Relaxed crystal structures

Sc3BSe6 (P-6m2), relaxed in r2SCAN+rVV10:
{"group": "P-6m2", "cell": {"a": 8.898, "c": 3.671}, "sites": [["Sc", "3j", 0.1994, 0.8006, 0], ["B", "1a", 0, 0, 0], ["Se", "3j", 0.8737, 0.1263, 0], ["Se", "3k", 0.4663, 0.5337, 0.5]]}

Sc3BSe6 (Pnma), relaxed in r2SCAN+rVV10:
{"group": "Pbnm", "cell": {"a": 6.03, "b": 13.225, "c": 11.504}, "sites": [["Sc", "8d", 0.9921, 0.6232, 0.4266], ["Sc", "4c", 0.9699, 0.8916, 0.25], ["B", "4c", 0.4004, 0.713, 0.25], ["Se", "4c", 0.7406, 0.7139, 0.25], ["Se", "4c", 0.266, 0.5678, 0.25], ["Se", "8d", 0.2604, 0.7877, 0.1071], ["Se", "8d", 0.7517, 0.9636, 0.0765]]}

Sc3BSe6 (C2/m), relaxed in r2SCAN+rVV10:
{"group": "C2/m", "cell": {"a": 6.472, "b": 11.311, "c": 12.995, "beta": 99.77}, "sites": [["Sc", "4g", 0, 0.3371, 0], ["Sc", "8j", 0.7514, 0.3341, 0.248], ["B", "4i", 0.7821, 0, 0.3521], ["Se", "4i", 0.3622, 0, 0.1203], ["Se", "8j", 0.877, 0.1729, 0.1235], ["Se", "4i", 0.0901, 0, 0.364], ["Se", "8j", 0.6392, 0.1513, 0.3677]]}

Sc3BSe6 (C2/m), relaxed in r2SCAN+rVV10:
{"group": "C2/m", "cell": {"a": 6.611, "b": 11.311, "c": 12.396, "beta": 101.79}, "sites": [["Sc", "4g", 0, 0.3397, 0], ["Sc", "8j", 0.4282, 0.3214, 0.2577], ["B", "4i", 0.7985, 0, 0.4243], ["Se", "4i", 0.7287, 0, 0.1266], ["Se", "8j", 0.2078, 0.168, 0.1268], ["Se", "4i", 0.1033, 0, 0.3944], ["Se", "8j", 0.6534, 0.1559, 0.385]]}

Sc3BSe6 (C2/m), relaxed in r2SCAN+rVV10:
{"group": "C2/m", "cell": {"a": 6.648, "b": 11.202, "c": 13.229, "beta": 101.48}, "sites": [["Sc", "4g", 0, 0.3382, 0], ["Sc", "8j", 0.4337, 0.3238, 0.2417], ["B", "4i", 0.7906, 0, 0.3632], ["Se", "4i", 0.7268, 0, 0.1154], ["Se", "8j", 0.2116, 0.1674, 0.1207], ["Se", "4i", 0.0915, 0, 0.3682], ["Se", "8j", 0.6648, 0.1578, 0.3698]]}

Sc3BSe6 (P63/m), relaxed in r2SCAN+rVV10:
{"group": "P6_3/m", "cell": {"a": 11.994, "c": 4.009}, "sites": [["Sc", "6h", 0.3552, 0.0266, 0.25], ["B", "2c", "1/3", "2/3", 0.25], ["Se", "6h", 0.4026, 0.5489, 0.25], ["Se", "6h", 0.3002, 0.2085, 0.25]]}

Sc3BSe6 (P-1), relaxed in r2SCAN+rVV10:
{"group": "P-1", "cell": {"a": 6.469, "b": 6.468, "c": 12.753, "alpha": 85.13, "beta": 99.76, "gamma": 119.99}, "sites": [["Sc", "1a", 0, 0, 0], ["Sc", "1f", 0.5, 0, 0.5], ["Sc", "2i", 0.1667, 0.3346, 0.5], ["Sc", "2i", 0.7492, 0.3336, 0.2461], ["B", "2i", 0.3747, 0.6667, 0.1243], ["Se", "2i", 0.0756, 0.3608, 0.1254], ["Se", "2i", 0.6808, 0.6729, 0.1254], ["Se", "2i", 0.3691, 0.9664, 0.1252], ["Se", "2i", 0.7926, 0.003, 0.3746], ["Se", "2i", 0.121, 0.6651, 0.3731], ["Se", "2i", 0.4596, 0.3318, 0.3744]]}

Sc3BSe6 (P1), relaxed in r2SCAN+rVV10:
{"group": "P1", "cell": {"a": 6.595, "b": 6.599, "c": 48.969, "alpha": 89.92, "beta": 89.72, "gamma": 119.75}, "sites": [["Sc", "1a", 0, 0, 0.029], ["Sc", "1a", 0.3299, 0.6632, 0.0288], ["Sc", "1a", 0.6652, 0.3355, 0.0289], ["Sc", "1a", -0.0053, 0.6676, 0.097], ["Sc", "1a", 0.3257, 0.3261, 0.0971], ["Sc", "1a", -0.007, 0.3259, 0.1608], ["Sc", "1a", 0.655, 0.663, 0.1608], ["Sc", "1a", -0.0112, -0.0096, 0.2244], ["Sc", "1a", 0.6511, 0.3289, 0.2244], ["Sc", "1a", 0.6529, -0.0126, 0.2881], ["Sc", "1a", 0.3146, 0.3253, 0.2881], ["Sc", "1a", 0.3106, -0.0096, 0.3517], ["Sc", "1a", 0.6485, 0.6522, 0.3517], ["Sc", "1a", -0.0256, -0.0128, 0.4153], ["Sc", "1a", 0.3123, 0.6489, 0.4153], ["Sc", "1a", -0.03, 0.6521, 0.4789], ["Sc", "1a", 0.3082, 0.314, 0.479], ["Sc", "1a", -0.0282, 0.311, 0.5427], ["Sc", "1a", 0.6346, 0.6489, 0.5426], ["Sc", "1a", -0.0297, -0.0208, 0.6063], ["Sc", "1a", 0.629, 0.3105, 0.6065], ["Sc", "1a", 0.6321, -0.023, 0.6746], ["Sc", "1a", -0.0406, 0.6405, 0.6745], ["Sc", "1a", 0.2956, 0.306, 0.6744], ["B", "1a", 0.117, -0.203, 0.7938], ["B", "1a", 0.6175, -0.2034, 0.7939], ["B", "1a", 0.117, 0.2961, 0.7939], ["B", "1a", 0.6171, 0.297, 0.7938], ["B", "1a", 0.1154, -0.2033, 0.8281], ["B", "1a", 0.6152, -0.2046, 0.8282], ["B", "1a", 0.1152, 0.2953, 0.8283], ["B", "1a", 0.6146, 0.2962, 0.8282], ["Se", "1a", 0.6653, 0.0005, 0.0015], ["Se", "1a", -0.0005, 0.6668, 0.0006], ["Se", "1a", 0.333, 0.333, 0.0006], ["Se", "1a", 0.3265, -0.0021, 0.065], ["Se", "1a", 0.0021, 0.3382, 0.0648], ["Se", "1a", 0.6613, 0.6588, 0.0649], ["Se", "1a", -0.0101, -0.0047, 0.1284], ["Se", "1a", 0.3207, 0.6535, 0.1287], ["Se", "1a", 0.6658, 0.3408, 0.1286], ["Se", "1a", 0.6646, -0.0005, 0.1923], ["Se", "1a", -0.02, 0.6549, 0.1924], ["Se", "1a", 0.3219, 0.3262, 0.1923], ["Se", "1a", 0.3242, 0.0006, 0.256], ["Se", "1a", -0.0204, 0.3154, 0.2561], ["Se", "1a", 0.6515, 0.658, 0.256], ["Se", "1a", -0.0183, -0.0113, 0.3198], ["Se", "1a", 0.3241, 0.6611, 0.3197], ["Se", "1a", 0.6393, 0.3166, 0.3198], ["Se", "1a", 0.6391, -0.0229, 0.3836], ["Se", "1a", -0.0162, 0.6623, 0.3834], ["Se", "1a", 0.3115, 0.3197, 0.3835], ["Se", "1a", 0.2987, -0.0218, 0.4473], ["Se", "1a", -0.0162, 0.3229, 0.4472], ["Se", "1a", 0.6412, 0.6508, 0.4472], ["Se", "1a", -0.0282, -0.0184, 0.511], ["Se", "1a", 0.2986, 0.6385, 0.511], ["Se", "1a", 0.6434, 0.3238, 0.5109], ["Se", "1a", 0.6435, -0.0162, 0.5746], ["Se", "1a", -0.0437, 0.6386, 0.5747], ["Se", "1a", 0.3018, 0.3145, 0.5749], ["Se", "1a", 0.298, -0.021, 0.6383], ["Se", "1a", -0.0423, 0.3033, 0.6385], ["Se", "1a", 0.6375, 0.6444, 0.6385], ["Se", "1a", -0.0375, -0.0257, 0.7028], ["Se", "1a", 0.2948, 0.6406, 0.7016], ["Se", "1a", 0.627, 0.307, 0.7028], ["Se", "1a", -0.2151, 0.1308, 0.7753], ["Se", "1a", 0.2851, 0.1309, 0.7752], ["Se", "1a", -0.2152, 0.6307, 0.7752], ["Se", "1a", 0.2848, 0.6303, 0.7756], ["Se", "1a", -0.0528, -0.0391, 0.8467], ["Se", "1a", 0.4476, -0.038, 0.8466], ["Se", "1a", -0.0526, 0.4627, 0.8466], ["Se", "1a", 0.447, 0.4618, 0.847], ["Se", "1a", -0.0594, -0.0619, 0.9432], ["Se", "1a", 0.2153, -0.0906, 0.9181], ["Se", "1a", 0.5894, 0.2568, 0.9312], ["Se", "1a", 0.8559, 0.1807, 0.9115]]}

Sc3BSe6 (P1), relaxed in r2SCAN+rVV10:
{"group": "P1", "cell": {"a": 6.591, "b": 6.591, "c": 48.025, "alpha": 90.91, "beta": 89.61, "gamma": 120.01}, "sites": [["Sc", "1a", 0, 0, 0.031], ["Sc", "1a", 0.334, 0.6673, 0.031], ["Sc", "1a", 0.6673, 0.3328, 0.0315], ["Sc", "1a", 0.6683, 0.008, 0.0965], ["Sc", "1a", 0.3352, 0.0158, 0.1623], ["Sc", "1a", 0.0018, 0.3484, 0.1623], ["Sc", "1a", 0.6691, 0.6832, 0.1623], ["Sc", "1a", 0.003, 0.0236, 0.2273], ["Sc", "1a", 0.6706, 0.0315, 0.2928], ["Sc", "1a", 0.0045, 0.6991, 0.2928], ["Sc", "1a", 0.3369, 0.3639, 0.2928], ["Sc", "1a", 0.3385, 0.0395, 0.358], ["Sc", "1a", 0.0064, 0.0474, 0.4233], ["Sc", "1a", 0.3402, 0.7151, 0.4233], ["Sc", "1a", 0.6725, 0.3798, 0.4233], ["Sc", "1a", 0.6743, 0.0554, 0.4886], ["Sc", "1a", 0.3423, 0.0634, 0.5538], ["Sc", "1a", 0.0084, 0.3957, 0.5538], ["Sc", "1a", 0.676, 0.731, 0.5538], ["Sc", "1a", 0.01, 0.0713, 0.6192], ["Sc", "1a", 0.679, 0.081, 0.6844], ["Sc", "1a", 0.0119, 0.7467, 0.6844], ["Sc", "1a", 0.3433, 0.4125, 0.6844], ["Sc", "1a", 0.3455, 0.0886, 0.7513], ["B", "1a", 0.3474, 0.1067, 0.8769], ["B", "1a", 0.8456, 0.106, 0.8769], ["B", "1a", 0.347, 0.605, 0.8769], ["B", "1a", 0.8487, 0.6069, 0.8769], ["B", "1a", 0.3483, 0.1115, 0.9122], ["B", "1a", 0.8453, 0.1098, 0.9122], ["B", "1a", 0.3478, 0.6098, 0.9121], ["B", "1a", 0.849, 0.6108, 0.9122], ["Se", "1a", 0.6666, -0.0025, -0.0001], ["Se", "1a", -0.0026, 0.6611, 0.0005], ["Se", "1a", 0.3363, 0.3303, 0.0006], ["Se", "1a", 0.3363, 0.0031, 0.0648], ["Se", "1a", -0.0012, 0.3345, 0.0648], ["Se", "1a", 0.6672, 0.6742, 0.0648], ["Se", "1a", -0.0014, 0.0118, 0.1298], ["Se", "1a", 0.3376, 0.6815, 0.1302], ["Se", "1a", 0.668, 0.3424, 0.1302], ["Se", "1a", 0.6724, 0.0198, 0.195], ["Se", "1a", 0.0024, 0.6895, 0.1948], ["Se", "1a", 0.3326, 0.3499, 0.1948], ["Se", "1a", 0.3335, 0.0276, 0.2602], ["Se", "1a", 0.0034, 0.3577, 0.2606], ["Se", "1a", 0.6733, 0.6975, 0.2605], ["Se", "1a", 0.0079, 0.0355, 0.3255], ["Se", "1a", 0.3378, 0.7053, 0.3251], ["Se", "1a", 0.668, 0.3656, 0.3251], ["Se", "1a", 0.6691, 0.0435, 0.3906], ["Se", "1a", 0.009, 0.7134, 0.391], ["Se", "1a", 0.3392, 0.3736, 0.391], ["Se", "1a", 0.3436, 0.0514, 0.456], ["Se", "1a", 0.0037, 0.3815, 0.4556], ["Se", "1a", 0.6736, 0.7213, 0.4556], ["Se", "1a", 0.005, 0.0594, 0.5211], ["Se", "1a", 0.3449, 0.7293, 0.5215], ["Se", "1a", 0.6751, 0.3896, 0.5215], ["Se", "1a", 0.6795, 0.0674, 0.5865], ["Se", "1a", 0.0095, 0.7373, 0.5861], ["Se", "1a", 0.3396, 0.3974, 0.5861], ["Se", "1a", 0.3409, 0.0761, 0.6517], ["Se", "1a", 0.0111, 0.4063, 0.6518], ["Se", "1a", 0.6809, 0.7459, 0.652], ["Se", "1a", 0.0138, 0.0818, 0.7169], ["Se", "1a", 0.3476, 0.7548, 0.7165], ["Se", "1a", 0.6747, 0.4153, 0.7165], ["Se", "1a", 0.6591, 0.1312, 0.7887], ["Se", "1a", 0.0718, 0.7808, 0.7888], ["Se", "1a", 0.3101, 0.3691, 0.7886], ["Se", "1a", 0.0132, 0.4244, 0.7688], ["Se", "1a", 0.0134, -0.0612, 0.8584], ["Se", "1a", 0.5116, -0.0645, 0.8583], ["Se", "1a", 0.0135, 0.4368, 0.8581], ["Se", "1a", 0.5158, 0.4378, 0.8583], ["Se", "1a", 0.1789, 0.2785, 0.9306], ["Se", "1a", 0.6812, 0.2803, 0.9311], ["Se", "1a", 0.1832, 0.7806, 0.9307], ["Se", "1a", 0.6813, 0.7782, 0.9308]]}

Sc3BSe6 (P-3), relaxed in r2SCAN+rVV10:
{"group": "P-3", "cell": {"a": 6.517, "c": 12.65}, "sites": [["Sc", "2d", "1/3", "2/3", 0.0123], ["Sc", "2d", "2/3", "1/3", 0.2597], ["Sc", "2c", 0, 0, 0.2434], ["B", "2d", "1/3", "2/3", 0.3553], ["Se", "6g", 0.6752, 0.6566, 0.1231], ["Se", "6g", 0.0381, 0.6781, 0.37]]}

Sc3BSe6 (P31m), relaxed in r2SCAN+rVV10:
{"group": "P31m", "cell": {"a": 6.644, "c": 5.918}, "sites": [["Sc", "3c", 0.3443, 0, 0], ["B", "1a", 0, 0, 0.3958], ["Se", "1a", 0, 0, 0.7494], ["Se", "2b", "1/3", "2/3", 0.7638], ["Se", "3c", 0.7022, 0, 0.2851]]}

Sc3BSe6 (C2/m), relaxed in r2SCAN+rVV10:
{"group": "C2/m", "cell": {"a": 13.326, "b": 7.783, "c": 9.265, "beta": 104.22}, "sites": [["Sc", "4i", 0.0571, 0, 0.826], ["Sc", "8j", 0.1937, 0.2561, 0.1781], ["B", "4i", 0.1811, 0, 0.5799], ["Se", "4g", 0, 0.2459, 0], ["Se", "4i", 0.1403, 0, 0.3393], ["Se", "4i", 0.2545, 0, 0.0116], ["Se", "4i", 0.3419, 0, 0.6469], ["Se", "8j", 0.119, 0.2201, 0.6476]]}
